Relaxed structures from a DFT study of an adlayer of CH on Pt(111)

They can include metastable forms and reference structures, such as a clean host or a free molecule. Learned potentials proposed many of the starting structures, and made any amorphous part.

A slab (C15H15Pt76), relaxed in rev-vdW-DF2 with the first 38 atoms held:
106
Lattice="12.1874 0 0 -6.0937 10.5546 0 0 0 22.5" pbc="T T F"
Pt 0 0 6
Pt 4.811 0.555 6
Pt 9.622 1.111 6
Pt 2.245 1.667 6
Pt 7.056 2.222 6
Pt -0.321 2.777 6
Pt 4.49 3.333 6
Pt 9.301 3.889 6
Pt 1.924 4.444 6
Pt 6.735 5 6
Pt -0.641 5.555 6
Pt 4.169 6.111 6
Pt -3.207 6.666 6
Pt 1.604 7.222 6
Pt 6.414 7.777 6
Pt -0.962 8.333 6
Pt 3.849 8.888 6
Pt -3.528 9.444 6
Pt 1.283 9.999 6
Pt 3.207 0.37 8.283
Pt 8.018 0.926 8.283
Pt 0.641 1.481 8.283
Pt 5.452 2.037 8.283
Pt 10.263 2.592 8.283
Pt 2.886 3.148 8.283
Pt 7.697 3.703 8.283
Pt 0.321 4.259 8.283
Pt 5.132 4.814 8.283
Pt -2.245 5.37 8.283
Pt 2.566 5.925 8.283
Pt 7.377 6.481 8.283
Pt 0 7.036 8.283
Pt 4.811 7.592 8.283
Pt -2.566 8.147 8.283
Pt 2.245 8.703 8.283
Pt -5.132 9.258 8.283
Pt -0.321 9.814 8.283
Pt 4.49 10.369 8.283
Pt -1.267 4.081 10.545
Pt 1.575 0.19 10.594
Pt 6.434 0.738 10.602
Pt 11.236 1.272 10.576
Pt 3.852 1.859 10.578
Pt 8.64 2.38 10.558
Pt 1.284 2.963 10.592
Pt 3.52 4.604 10.605
Pt 8.325 5.204 10.561
Pt 0.986 5.739 10.614
Pt 5.77 6.287 10.591
Pt -1.593 6.859 10.587
Pt 3.203 7.401 10.584
Pt -4.187 7.991 10.55
Pt 0.642 8.512 10.639
Pt 5.459 9.093 10.595
Pt -1.921 9.634 10.573
Pt 2.885 10.165 10.589
Pt 6.099 3.52 10.673
Pt 4.725 0.576 12.841
Pt 9.377 3.843 12.759
Pt 9.733 1.05 12.897
Pt 2.132 1.579 12.919
Pt -0.337 2.637 12.89
Pt -0.745 5.518 12.921
Pt 4.192 6.175 12.86
Pt -3.2 6.645 12.881
Pt 6.416 7.879 12.94
Pt 3.957 8.937 12.906
Pt -3.664 9.482 12.926
Pt -1.028 8.357 13.027
Pt 7.099 2.242 13.134
Pt 4.446 3.359 13.074
Pt 6.786 5.026 13.112
Pt 1.581 7.221 13.061
Pt 1.293 10.017 13.077
Pt 1.828 4.411 13.151
C 5.389 1.973 14.131
C 7.941 3.748 14.123
C 0.099 4.156 14.117
C 5.096 4.917 14.14
C 2.641 5.945 14.137
C 7.408 6.608 14.126
C -0.099 6.975 14.117
C -2.699 8.173 14.084
C 2.378 8.717 14.12
C -0.414 9.895 14.11
Pt 6.082 10.54 14.064
C 8.184 0.927 14.16
C 2.796 3.004 14.161
C 1.907 0.214 14.401
C 11.024 1.54 14.381
C 5.317 8.764 14.4
H 5.329 1.882 15.225
H 8.1 3.778 15.21
H 0.018 4.112 15.213
H 5.02 4.974 15.235
H 2.743 5.982 15.232
H 7.453 6.694 15.221
H -0.121 6.928 15.215
H -2.753 8.153 15.182
H 2.455 8.72 15.217
H -0.464 9.953 15.207
H 8.287 0.914 15.255
H 2.803 2.902 15.256
H 2.406 0.272 15.378
H 10.72 1.952 15.353
H 5.113 8.307 15.378

A slab (C15H15Pt76), relaxed in rev-vdW-DF2 with the first 38 atoms held:
106
Lattice="12.1874 0 0 -6.0937 10.5546 0 0 0 22.5" pbc="T T F"
Pt 0 0 6
Pt 4.811 0.555 6
Pt 9.622 1.111 6
Pt 2.245 1.667 6
Pt 7.056 2.222 6
Pt -0.321 2.777 6
Pt 4.49 3.333 6
Pt 9.301 3.889 6
Pt 1.924 4.444 6
Pt 6.735 5 6
Pt -0.641 5.555 6
Pt 4.169 6.111 6
Pt -3.207 6.666 6
Pt 1.604 7.222 6
Pt 6.414 7.777 6
Pt -0.962 8.333 6
Pt 3.849 8.888 6
Pt -3.528 9.444 6
Pt 1.283 9.999 6
Pt 3.207 0.37 8.283
Pt 8.018 0.926 8.283
Pt 0.641 1.481 8.283
Pt 5.452 2.037 8.283
Pt 10.263 2.592 8.283
Pt 2.886 3.148 8.283
Pt 7.697 3.703 8.283
Pt 0.321 4.259 8.283
Pt 5.132 4.814 8.283
Pt -2.245 5.37 8.283
Pt 2.566 5.925 8.283
Pt 7.377 6.481 8.283
Pt 0 7.036 8.283
Pt 4.811 7.592 8.283
Pt -2.566 8.147 8.283
Pt 2.245 8.703 8.283
Pt -5.132 9.258 8.283
Pt -0.321 9.814 8.283
Pt 4.49 10.369 8.283
Pt 1.278 3.018 10.546
Pt -4.115 7.94 10.545
Pt 2.85 10.156 10.548
Pt 1.605 0.181 10.582
Pt 6.409 0.716 10.6
Pt 11.236 1.298 10.585
Pt 3.857 1.868 10.574
Pt 8.651 2.405 10.574
Pt 6.099 3.518 10.623
Pt -1.256 4.123 10.579
Pt 3.517 4.653 10.598
Pt 8.368 5.188 10.599
Pt 5.788 6.287 10.572
Pt 3.162 7.409 10.577
Pt 5.456 9.081 10.587
Pt -1.892 9.585 10.578
Pt 0.946 5.791 10.666
Pt -1.548 6.849 10.672
Pt 0.617 8.477 10.665
Pt 9.621 1.107 12.833
Pt 2.246 1.666 12.828
Pt 6.423 7.772 12.829
Pt 4.765 0.45 12.862
Pt -0.272 2.863 12.873
Pt 9.419 3.897 12.866
Pt 4.11 6.202 12.863
Pt 3.749 8.881 12.875
Pt -3.472 9.36 12.871
Pt 7.044 2.162 13.034
Pt 4.449 3.374 13.035
Pt 1.798 4.651 12.997
Pt 6.796 5.014 13.038
Pt -2.96 6.669 13.003
Pt 1.166 9.781 13
Pt 6.094 10.551 13.201
C 8.028 0.771 14.034
C 2.752 3.213 14.033
C 7.506 6.562 14.039
C 0.69 1.605 14.111
C 5.365 1.93 14.079
C 7.837 3.675 14.081
C 5.087 4.942 14.082
Pt -0.665 5.461 14.147
Pt 1.704 7.244 14.146
Pt -1.029 8.406 14.146
C -5.043 9.152 14.11
C 4.358 10.343 14.112
C -1.421 3.64 14.338
C 3.66 7.492 14.337
C -2.228 9.972 14.335
C 1.2 5.451 14.796
C -1.963 6.794 14.8
C 0.776 8.858 14.798
H 8.11 0.744 15.132
H 2.687 3.155 15.13
H 7.488 6.648 15.137
H 0.752 1.75 15.199
H 5.328 1.86 15.176
H 7.914 3.676 15.179
H 5.045 5.008 15.179
H -4.947 9.026 15.198
H 4.204 10.322 15.201
H -1.618 3.143 15.298
H 4.19 7.568 15.298
H -2.558 10.393 15.295
H 1.528 5.02 15.752
H -2.498 6.727 15.758
H 0.985 9.355 15.756

A slab (C15H15Pt76), relaxed in rev-vdW-DF2 with the first 38 atoms held:
106
Lattice="12.1874 0 0 -6.0937 10.5546 0 0 0 22.5" pbc="T T F"
Pt 0 0 6
Pt 4.811 0.555 6
Pt 9.622 1.111 6
Pt 2.245 1.667 6
Pt 7.056 2.222 6
Pt -0.321 2.777 6
Pt 4.49 3.333 6
Pt 9.301 3.889 6
Pt 1.924 4.444 6
Pt 6.735 5 6
Pt -0.641 5.555 6
Pt 4.169 6.111 6
Pt -3.207 6.666 6
Pt 1.604 7.222 6
Pt 6.414 7.777 6
Pt -0.962 8.333 6
Pt 3.849 8.888 6
Pt -3.528 9.444 6
Pt 1.283 9.999 6
Pt 3.207 0.37 8.283
Pt 8.018 0.926 8.283
Pt 0.641 1.481 8.283
Pt 5.452 2.037 8.283
Pt 10.263 2.592 8.283
Pt 2.886 3.148 8.283
Pt 7.697 3.703 8.283
Pt 0.321 4.259 8.283
Pt 5.132 4.814 8.283
Pt -2.245 5.37 8.283
Pt 2.566 5.925 8.283
Pt 7.377 6.481 8.283
Pt 0 7.036 8.283
Pt 4.811 7.592 8.283
Pt -2.566 8.147 8.283
Pt 2.245 8.703 8.283
Pt -5.132 9.258 8.283
Pt -0.321 9.814 8.283
Pt 4.49 10.369 8.283
Pt 3.851 1.859 10.547
Pt 8.693 2.407 10.543
Pt 1.58 0.176 10.576
Pt 6.445 0.733 10.558
Pt 11.249 1.272 10.598
Pt 1.286 2.967 10.597
Pt 6.102 3.524 10.599
Pt -1.263 4.081 10.584
Pt 3.506 4.624 10.566
Pt 8.341 5.209 10.594
Pt 5.776 6.291 10.582
Pt 3.204 7.408 10.587
Pt -4.167 7.955 10.587
Pt 5.463 9.094 10.587
Pt -1.923 9.594 10.559
Pt 2.893 10.178 10.592
Pt 0.969 5.742 10.655
Pt -1.584 6.845 10.656
Pt 0.646 8.51 10.653
Pt 4.736 0.597 12.77
Pt 9.723 1.081 12.948
Pt 2.178 1.554 12.903
Pt 7.028 2.196 12.879
Pt -0.276 2.618 12.91
Pt 4.542 3.248 12.944
Pt 9.335 3.778 12.86
Pt 4.233 6.13 12.859
Pt 6.38 7.875 12.921
Pt 3.952 8.981 12.901
Pt -3.661 9.472 12.886
Pt -0.598 5.488 13.027
Pt 1.665 7.236 13.047
Pt 6.766 4.994 13.076
Pt -3.206 6.658 13.079
Pt -0.996 8.392 13.088
Pt 1.282 10.036 13.096
Pt 2.011 4.355 13.175
C 8.096 1.012 14.115
C 2.98 2.905 14.145
C 7.758 3.607 14.09
C 0.301 4.085 14.143
C 5.094 4.783 14.093
C -2.247 5.233 14.106
C 7.3 6.588 14.146
C 0.012 7.03 14.143
C -2.68 8.258 14.139
C 2.392 8.748 14.132
C -0.445 10.012 14.111
Pt 6.091 10.538 14.056
C 2.703 5.948 14.153
C 1.921 0.192 14.38
C 11.053 1.545 14.406
C 5.316 8.769 14.394
H 8.125 1.104 15.21
H 3.005 2.807 15.24
H 7.803 3.55 15.187
H 0.206 4.028 15.238
H 4.998 4.799 15.188
H -2.272 5.164 15.203
H 2.796 6.009 15.247
H 7.252 6.648 15.243
H 0.019 7.003 15.242
H -2.747 8.328 15.235
H 2.476 8.736 15.229
H -0.524 10.129 15.202
H 2.429 0.24 15.353
H 10.775 1.959 15.385
H 5.103 8.311 15.37

A slab (C16H16Pt76), relaxed in rev-vdW-DF2 with the first 38 atoms held:
108
Lattice="12.1874 0 0 -6.0937 10.5546 0 0 0 22.5" pbc="T T F"
Pt 0 0 6
Pt 4.811 0.555 6
Pt 9.622 1.111 6
Pt 2.245 1.667 6
Pt 7.056 2.222 6
Pt -0.321 2.777 6
Pt 4.49 3.333 6
Pt 9.301 3.889 6
Pt 1.924 4.444 6
Pt 6.735 5 6
Pt -0.641 5.555 6
Pt 4.169 6.111 6
Pt -3.207 6.666 6
Pt 1.604 7.222 6
Pt 6.414 7.777 6
Pt -0.962 8.333 6
Pt 3.849 8.888 6
Pt -3.528 9.444 6
Pt 1.283 9.999 6
Pt 3.207 0.37 8.283
Pt 8.018 0.926 8.283
Pt 0.641 1.481 8.283
Pt 5.452 2.037 8.283
Pt 10.263 2.592 8.283
Pt 2.886 3.148 8.283
Pt 7.697 3.703 8.283
Pt 0.321 4.259 8.283
Pt 5.132 4.814 8.283
Pt -2.245 5.37 8.283
Pt 2.566 5.925 8.283
Pt 7.377 6.481 8.283
Pt 0 7.036 8.283
Pt 4.811 7.592 8.283
Pt -2.566 8.147 8.283
Pt 2.245 8.703 8.283
Pt -5.132 9.258 8.283
Pt -0.321 9.814 8.283
Pt 4.49 10.369 8.283
Pt 1.581 0.187 10.583
Pt 6.445 0.744 10.588
Pt 11.244 1.279 10.582
Pt 3.857 1.858 10.574
Pt 8.661 2.411 10.573
Pt 1.285 2.968 10.582
Pt -1.274 4.083 10.569
Pt 3.523 4.61 10.59
Pt 8.33 5.211 10.589
Pt 0.965 5.746 10.629
Pt 5.778 6.296 10.576
Pt -1.595 6.856 10.627
Pt 3.206 7.411 10.568
Pt -4.163 7.97 10.582
Pt 0.644 8.518 10.629
Pt 5.468 9.102 10.585
Pt -1.917 9.627 10.569
Pt 2.893 10.184 10.583
Pt 6.101 3.522 10.652
Pt 4.721 0.558 12.831
Pt 9.35 3.806 12.831
Pt 4.219 6.194 12.834
Pt 9.75 1.066 12.912
Pt 2.147 1.581 12.908
Pt -0.298 2.632 12.894
Pt 6.394 7.912 12.913
Pt 3.967 8.979 12.902
Pt -3.662 9.501 12.9
Pt -0.632 5.505 13.019
Pt 1.646 7.254 13.018
Pt -1.008 8.352 13.019
Pt 7.069 2.2 13.071
Pt 4.47 3.339 13.076
Pt 1.933 4.419 13.06
Pt 6.753 5.022 13.07
Pt -3.229 6.676 13.058
Pt 1.304 10.016 13.062
Pt 0.002 0.004 14.076
C 8.18 0.935 14.142
C 5.393 1.943 14.122
C 2.817 3.005 14.141
C 7.812 3.698 14.121
C 0.276 4.105 14.113
C 5.085 4.919 14.123
C -2.271 5.262 14.098
C 2.674 5.956 14.1
C 7.292 6.617 14.141
C 0.002 7.037 14.121
C -2.673 8.264 14.116
C 2.401 8.738 14.117
C -0.4 9.893 14.1
C 1.924 0.219 14.394
C 11.041 1.56 14.393
C 5.324 8.786 14.397
H 8.252 0.944 15.239
H 5.366 1.856 15.218
H 2.785 2.935 15.238
H 7.899 3.715 15.217
H 0.235 4.049 15.211
H 5.028 4.988 15.219
H -2.297 5.195 15.195
H 2.744 5.97 15.198
H 7.25 6.674 15.239
H 0.002 7.038 15.222
H -2.7 8.322 15.214
H 2.467 8.729 15.215
H -0.448 9.947 15.198
H 2.436 0.274 15.364
H 10.739 1.981 15.362
H 5.115 8.315 15.367

A slab (C16H16Pt76), relaxed in rev-vdW-DF2 with the first 38 atoms held:
108
Lattice="12.1874 0 0 -6.0937 10.5546 0 0 0 22.5" pbc="T T F"
Pt 0 0 6
Pt 4.811 0.555 6
Pt 9.622 1.111 6
Pt 2.245 1.667 6
Pt 7.056 2.222 6
Pt -0.321 2.777 6
Pt 4.49 3.333 6
Pt 9.301 3.889 6
Pt 1.924 4.444 6
Pt 6.735 5 6
Pt -0.641 5.555 6
Pt 4.169 6.111 6
Pt -3.207 6.666 6
Pt 1.604 7.222 6
Pt 6.414 7.777 6
Pt -0.962 8.333 6
Pt 3.849 8.888 6
Pt -3.528 9.444 6
Pt 1.283 9.999 6
Pt 3.207 0.37 8.283
Pt 8.018 0.926 8.283
Pt 0.641 1.481 8.283
Pt 5.452 2.037 8.283
Pt 10.263 2.592 8.283
Pt 2.886 3.148 8.283
Pt 7.697 3.703 8.283
Pt 0.321 4.259 8.283
Pt 5.132 4.814 8.283
Pt -2.245 5.37 8.283
Pt 2.566 5.925 8.283
Pt 7.377 6.481 8.283
Pt 0 7.036 8.283
Pt 4.811 7.592 8.283
Pt -2.566 8.147 8.283
Pt 2.245 8.703 8.283
Pt -5.132 9.258 8.283
Pt -0.321 9.814 8.283
Pt 4.49 10.369 8.283
Pt -1.571 6.859 10.544
Pt 3.226 7.418 10.539
Pt 1.606 0.2 10.643
Pt 6.416 0.747 10.643
Pt 11.237 1.305 10.639
Pt 3.841 1.834 10.589
Pt 8.666 2.411 10.641
Pt 1.285 2.967 10.636
Pt 6.1 3.509 10.563
Pt -1.287 4.045 10.595
Pt 3.521 4.626 10.57
Pt 8.355 5.178 10.565
Pt 0.962 5.737 10.584
Pt 5.777 6.298 10.556
Pt -4.154 7.983 10.566
Pt 0.644 8.535 10.588
Pt 5.459 9.102 10.569
Pt -1.933 9.658 10.605
Pt 2.876 10.22 10.584
Pt -3.285 6.658 12.835
Pt 4.527 3.412 12.852
Pt 6.691 5.049 12.896
Pt -0.661 5.634 12.903
Pt 1.562 7.196 12.878
Pt 6.4 7.728 12.885
Pt -0.959 8.262 12.9
Pt 3.867 8.792 12.867
Pt 9.65 1.073 13.046
Pt 2.291 1.699 13.048
Pt 7.074 2.255 13.033
Pt -0.31 2.83 13.048
Pt 1.948 4.499 13.038
Pt 4.199 6.14 12.965
Pt 1.311 9.952 13.042
Pt -6.068 10.514 13.019
Pt 4.844 0.546 13.077
Pt 9.283 3.932 13.081
Pt -3.517 9.403 13.109
C 0.65 1.48 14.145
C 5.426 2.144 14.12
C 2.995 3.222 14.126
C 0.295 4.39 14.132
C -2.253 5.492 14.105
C 2.606 6.017 14.137
C -2.534 8.019 14.11
C 2.295 8.593 14.097
C -0.32 9.689 14.134
C 4.49 10.226 14.115
C 3.221 0.37 14.206
C 8.018 0.916 14.164
C 10.261 2.597 14.176
C 7.609 3.822 14.155
C 5.788 6.307 14.163
C -5.184 9.126 14.157
H 0.644 1.463 15.245
H 5.384 2.209 15.217
H 3.062 3.225 15.223
H 0.261 4.43 15.23
H -2.237 5.567 15.201
H 2.58 6.07 15.234
H -2.492 7.939 15.204
H 2.338 8.555 15.194
H -0.343 9.633 15.232
H 4.467 10.172 15.214
H 3.214 0.398 15.305
H 8.009 0.924 15.264
H 10.265 2.579 15.276
H 7.561 3.846 15.253
H 5.826 6.316 15.261
H -5.246 9.087 15.254

A slab (C16H16Pt76), relaxed in rev-vdW-DF2 with the first 38 atoms held:
108
Lattice="12.1874 0 0 -6.0937 10.5546 0 0 0 22.5" pbc="T T F"
Pt 0 0 6
Pt 4.811 0.555 6
Pt 9.622 1.111 6
Pt 2.245 1.667 6
Pt 7.056 2.222 6
Pt -0.321 2.777 6
Pt 4.49 3.333 6
Pt 9.301 3.889 6
Pt 1.924 4.444 6
Pt 6.735 5 6
Pt -0.641 5.555 6
Pt 4.169 6.111 6
Pt -3.207 6.666 6
Pt 1.604 7.222 6
Pt 6.414 7.777 6
Pt -0.962 8.333 6
Pt 3.849 8.888 6
Pt -3.528 9.444 6
Pt 1.283 9.999 6
Pt 3.207 0.37 8.283
Pt 8.018 0.926 8.283
Pt 0.641 1.481 8.283
Pt 5.452 2.037 8.283
Pt 10.263 2.592 8.283
Pt 2.886 3.148 8.283
Pt 7.697 3.703 8.283
Pt 0.321 4.259 8.283
Pt 5.132 4.814 8.283
Pt -2.245 5.37 8.283
Pt 2.566 5.925 8.283
Pt 7.377 6.481 8.283
Pt 0 7.036 8.283
Pt 4.811 7.592 8.283
Pt -2.566 8.147 8.283
Pt 2.245 8.703 8.283
Pt -5.132 9.258 8.283
Pt -0.321 9.814 8.283
Pt 4.49 10.369 8.283
Pt 8.348 5.141 10.542
Pt 5.777 6.294 10.539
Pt -1.561 6.849 10.549
Pt -4.155 7.978 10.534
Pt 1.59 0.212 10.605
Pt 6.429 0.738 10.635
Pt 11.233 1.301 10.639
Pt 3.839 1.822 10.579
Pt 1.281 2.964 10.638
Pt 6.101 3.49 10.567
Pt -1.271 4.067 10.639
Pt 3.516 4.617 10.559
Pt 0.966 5.735 10.637
Pt 3.202 7.41 10.572
Pt 0.683 8.523 10.602
Pt 5.457 9.093 10.574
Pt -1.909 9.629 10.582
Pt 2.885 10.213 10.59
Pt 8.68 2.401 10.652
Pt 4.522 3.402 12.843
Pt -3.273 6.701 12.759
Pt 6.7 5.036 12.878
Pt 4.216 6.117 12.887
Pt 6.43 7.698 12.892
Pt -1.026 8.328 12.87
Pt 3.904 8.804 12.859
Pt -3.475 9.357 12.908
Pt 4.837 0.582 13.011
Pt 9.665 1.053 13.029
Pt -0.309 2.753 13.019
Pt 1.941 4.463 13.027
Pt -0.71 5.579 13.043
Pt 2.292 1.647 13.084
Pt 7.081 2.254 13.054
Pt 9.264 3.94 13.099
Pt 1.591 7.2 13.092
Pt 1.301 9.96 13.079
Pt -6.007 10.441 13.1
C 3.232 0.244 14.136
C 5.418 2.137 14.112
C 2.997 3.192 14.123
C 0.308 4.271 14.146
C -2.4 5.568 14.117
C 5.767 6.286 14.138
C -0.098 7.104 14.147
C -5.014 9.042 14.143
C -0.378 9.743 14.116
C 4.511 10.223 14.133
C 8.04 0.922 14.177
C 0.657 1.45 14.185
C 10.259 2.586 14.16
C 7.596 3.828 14.171
C 2.699 5.929 14.153
C 2.373 8.668 14.15
H 3.231 0.187 15.234
H 5.354 2.175 15.209
H 3.071 3.221 15.219
H 0.315 4.261 15.246
H -2.451 5.686 15.209
H 2.763 5.91 15.25
H 5.764 6.285 15.237
H -0.148 7.159 15.243
H 2.457 8.692 15.246
H -4.986 9.002 15.241
H -0.429 9.694 15.212
H 4.439 10.176 15.23
H 8.058 0.937 15.276
H 0.637 1.488 15.284
H 10.28 2.554 15.259
H 7.534 3.87 15.268

A slab (C17H17Pt76), relaxed in rev-vdW-DF2 with the first 38 atoms held:
110
Lattice="12.1874 0 0 -6.0937 10.5546 0 0 0 22.5" pbc="T T F"
Pt 0 0 6
Pt 4.811 0.555 6
Pt 9.622 1.111 6
Pt 2.245 1.667 6
Pt 7.056 2.222 6
Pt -0.321 2.777 6
Pt 4.49 3.333 6
Pt 9.301 3.889 6
Pt 1.924 4.444 6
Pt 6.735 5 6
Pt -0.641 5.555 6
Pt 4.169 6.111 6
Pt -3.207 6.666 6
Pt 1.604 7.222 6
Pt 6.414 7.777 6
Pt -0.962 8.333 6
Pt 3.849 8.888 6
Pt -3.528 9.444 6
Pt 1.283 9.999 6
Pt 3.207 0.37 8.283
Pt 8.018 0.926 8.283
Pt 0.641 1.481 8.283
Pt 5.452 2.037 8.283
Pt 10.263 2.592 8.283
Pt 2.886 3.148 8.283
Pt 7.697 3.703 8.283
Pt 0.321 4.259 8.283
Pt 5.132 4.814 8.283
Pt -2.245 5.37 8.283
Pt 2.566 5.925 8.283
Pt 7.377 6.481 8.283
Pt 0 7.036 8.283
Pt 4.811 7.592 8.283
Pt -2.566 8.147 8.283
Pt 2.245 8.703 8.283
Pt -5.132 9.258 8.283
Pt -0.321 9.814 8.283
Pt 4.49 10.369 8.283
Pt -1.57 6.857 10.54
Pt 1.605 0.192 10.617
Pt 6.423 0.743 10.618
Pt 11.235 1.299 10.628
Pt 3.852 1.856 10.627
Pt 8.665 2.408 10.622
Pt 1.291 2.963 10.606
Pt 6.087 3.492 10.573
Pt -1.287 4.046 10.578
Pt 3.535 4.629 10.608
Pt 8.344 5.183 10.563
Pt 0.972 5.736 10.571
Pt 5.777 6.296 10.569
Pt 3.242 7.416 10.585
Pt -4.171 7.971 10.564
Pt 0.652 8.528 10.569
Pt 5.441 9.106 10.586
Pt -1.934 9.66 10.58
Pt 2.892 10.192 10.62
Pt -3.265 6.662 12.842
Pt 6.755 5.068 12.861
Pt -0.655 5.63 12.895
Pt 1.536 7.218 12.861
Pt 6.442 7.72 12.866
Pt -0.952 8.257 12.885
Pt 4.842 0.518 13.044
Pt 9.643 1.114 13.011
Pt 2.267 1.656 12.995
Pt 7.079 2.268 13.021
Pt -0.312 2.815 13.026
Pt 4.52 3.357 13.024
Pt 9.323 3.942 13.031
Pt 1.91 4.461 12.979
Pt 4.14 6.117 13.024
Pt -3.491 9.398 13.025
Pt 1.289 9.985 12.976
Pt 6.118 10.509 13.02
Pt 3.847 8.85 13.091
C 8.018 0.918 14.13
C 0.652 1.477 14.133
C 2.884 3.167 14.127
C 7.673 3.826 14.116
C 0.284 4.373 14.114
C 5.22 4.867 14.115
C -2.241 5.49 14.095
C 2.48 5.985 14.108
C 4.917 7.553 14.143
C -2.528 8.035 14.089
C 2.168 8.623 14.124
C -5.122 9.137 14.115
C -0.314 9.683 14.113
C 3.215 0.349 14.158
C 5.471 2.037 14.159
C 10.263 2.614 14.159
C 4.505 10.367 14.172
H 8.012 0.895 15.229
H 0.66 1.475 15.233
H 2.865 3.168 15.226
H 7.628 3.859 15.214
H 0.277 4.405 15.213
H 5.279 4.869 15.213
H -2.233 5.543 15.192
H 2.444 6.014 15.206
H 4.993 7.541 15.239
H -2.505 7.988 15.187
H 2.105 8.588 15.22
H -5.154 9.096 15.213
H -0.308 9.639 15.212
H 3.194 0.365 15.257
H 5.471 2.046 15.259
H 10.259 2.599 15.258
H 4.518 10.406 15.27

A slab (C17H17Pt76), relaxed in rev-vdW-DF2 with the first 38 atoms held:
110
Lattice="12.1874 0 0 -6.0937 10.5546 0 0 0 22.5" pbc="T T F"
Pt 0 0 6
Pt 4.811 0.555 6
Pt 9.622 1.111 6
Pt 2.245 1.667 6
Pt 7.056 2.222 6
Pt -0.321 2.777 6
Pt 4.49 3.333 6
Pt 9.301 3.889 6
Pt 1.924 4.444 6
Pt 6.735 5 6
Pt -0.641 5.555 6
Pt 4.169 6.111 6
Pt -3.207 6.666 6
Pt 1.604 7.222 6
Pt 6.414 7.777 6
Pt -0.962 8.333 6
Pt 3.849 8.888 6
Pt -3.528 9.444 6
Pt 1.283 9.999 6
Pt 3.207 0.37 8.283
Pt 8.018 0.926 8.283
Pt 0.641 1.481 8.283
Pt 5.452 2.037 8.283
Pt 10.263 2.592 8.283
Pt 2.886 3.148 8.283
Pt 7.697 3.703 8.283
Pt 0.321 4.259 8.283
Pt 5.132 4.814 8.283
Pt -2.245 5.37 8.283
Pt 2.566 5.925 8.283
Pt 7.377 6.481 8.283
Pt 0 7.036 8.283
Pt 4.811 7.592 8.283
Pt -2.566 8.147 8.283
Pt 2.245 8.703 8.283
Pt -5.132 9.258 8.283
Pt -0.321 9.814 8.283
Pt 4.49 10.369 8.283
Pt 0.965 5.74 10.531
Pt 3.252 7.419 10.539
Pt 0.626 8.556 10.539
Pt 1.602 0.196 10.628
Pt 6.423 0.753 10.62
Pt 11.23 1.3 10.629
Pt 3.855 1.863 10.615
Pt 8.668 2.411 10.613
Pt 1.273 2.942 10.586
Pt 6.109 3.523 10.599
Pt -1.284 4.05 10.585
Pt 3.54 4.633 10.558
Pt 8.353 5.185 10.611
Pt 5.821 6.307 10.581
Pt -1.604 6.861 10.559
Pt -4.165 7.979 10.615
Pt 5.464 9.089 10.627
Pt -1.944 9.672 10.579
Pt 2.895 10.194 10.619
Pt 1.589 7.179 12.754
Pt 1.964 4.543 12.87
Pt -0.594 5.655 12.869
Pt 4.099 6.11 12.854
Pt -0.915 8.282 12.852
Pt 0.004 0.038 13.003
Pt 4.84 0.514 13.04
Pt 9.651 1.14 12.996
Pt 2.258 1.718 13.041
Pt 7.078 2.217 12.985
Pt 4.494 3.334 12.963
Pt 9.341 3.941 13.026
Pt 6.706 5.016 13.017
Pt -3.21 6.684 12.977
Pt 6.366 7.781 13.043
Pt 3.807 8.864 13.033
Pt -3.509 9.443 13.016
Pt 1.301 9.943 13.035
Pt -0.262 2.91 13.109
C 8.035 0.909 14.134
C 5.463 2.048 14.127
C 2.871 3.282 14.105
C 7.706 3.716 14.131
C 0.426 4.503 14.122
C 5.041 4.87 14.093
C -2.135 5.454 14.103
C 7.384 6.493 14.149
C 4.72 7.503 14.134
C -2.464 8.137 14.094
C 2.16 8.49 14.098
C -5.134 9.276 14.146
C -0.321 9.687 14.133
C 4.483 10.364 14.141
C 3.213 0.384 14.161
C 0.65 1.517 14.179
C 10.28 2.626 14.172
H 8.04 0.939 15.233
H 5.464 2.085 15.226
H 2.865 3.331 15.203
H 7.696 3.699 15.231
H 0.45 4.561 15.219
H 5.003 4.895 15.191
H -2.092 5.471 15.201
H 7.414 6.484 15.247
H 4.705 7.441 15.231
H -2.414 8.133 15.192
H 2.12 8.393 15.192
H -5.13 9.296 15.245
H -0.357 9.634 15.23
H 4.491 10.383 15.241
H 3.205 0.371 15.261
H 0.66 1.462 15.277
H 10.228 2.597 15.271
